Relaxed crystal structures

MnC4N6 (Pnnm), relaxed in r2SCAN:
{"group": "Pnnm", "cell": {"a": 6.195, "b": 7.284, "c": 7.545}, "sites": [["Mn", "2a", 0, 0, 0], ["C", "8h", 0.2459, 0.3488, 0.1503], ["N", "4g", 0.1812, 0.2807, 0], ["N", "8h", 0.2072, 0.899, 0.2084]]}

Mn3WN4 (P-43m), relaxed in r2SCAN:
{"group": "P-43m", "cell": {"a": 4.635}, "sites": [["W", "1a", 0, 0, 0], ["Mn", "3c", 0, 0.5, 0.5], ["N", "4e", 0.2347, 0.2347, 0.2347]]}

MnWN2 (R3m), relaxed in r2SCAN:
{"group": "R3m", "cell": {"a": 2.92, "c": 17.311}, "sites": [["W", "3a", 0, 0, 0.6667], ["N", "3a", 0, 0, 0.0705], ["Mn", "3a", 0, 0, 0.1826], ["N", "3a", 0, 0, 0.9235]]}

Mn2Hf(CN2)N2 (P2/c), relaxed in r2SCAN:
{"group": "P2/c", "cell": {"a": 9.975, "b": 3.223, "c": 5.601, "beta": 90.11}, "sites": [["Mn", "4g", 0.2578, 0.2329, 0.4207], ["Hf", "2e", 0, 0.7472, 0.25], ["C", "2f", 0.5, 0.7384, 0.25], ["N", "4g", 0.1189, 0.2492, 0.0837], ["N", "4g", 0.377, 0.2622, 0.753]]}

MnHfN2 (P63mc), relaxed in r2SCAN:
{"group": "P6_3mc", "cell": {"a": 3.237, "c": 10.834}, "sites": [["Hf", "2b", "1/3", "2/3", 0], ["N", "2a", 0, 0, 0.0896], ["Mn", "2a", 0, 0, 0.2736], ["N", "2b", "1/3", "2/3", 0.373]]}

MnZrN2 (P3m1), relaxed in r2SCAN:
{"group": "P3m1", "cell": {"a": 3.269, "c": 5.394}, "sites": [["Zr", "1a", 0, 0, 0], ["N", "1b", "1/3", "2/3", 0.1797], ["Mn", "1b", "1/3", "2/3", 0.5474], ["N", "1c", "2/3", "1/3", 0.7394]]}

MnHfN2 (P3m1), relaxed in r2SCAN+U:
{"group": "P3m1", "cell": {"a": 3.249, "c": 5.47}, "sites": [["Hf", "1a", 0, 0, 0], ["N", "1b", "1/3", "2/3", 0.1764], ["Mn", "1b", "1/3", "2/3", 0.546], ["N", "1c", "2/3", "1/3", 0.7497]]}

MnHfN2 (Pna21), relaxed in r2SCAN:
{"group": "Pna2_1", "cell": {"a": 5.994, "b": 6.831, "c": 5.368}, "sites": [["Hf", "4a", 0.0899, 0.1261, 0], ["Mn", "4a", 0.0837, 0.6233, -0.0006], ["N", "4a", 0.0789, 0.1195, 0.3834], ["N", "4a", 0.0823, 0.6303, 0.3881]]}

MnHfN2 (I41/amd), relaxed in r2SCAN+U:
{"group": "I4_1/amd", "origin": 1, "cell": {"a": 4.42, "c": 9.49}, "sites": [["Hf", "4a", 0, 0, 0], ["Mn", "4b", 0, 0, 0.5], ["N", "8e", 0, 0, 0.2315]]}
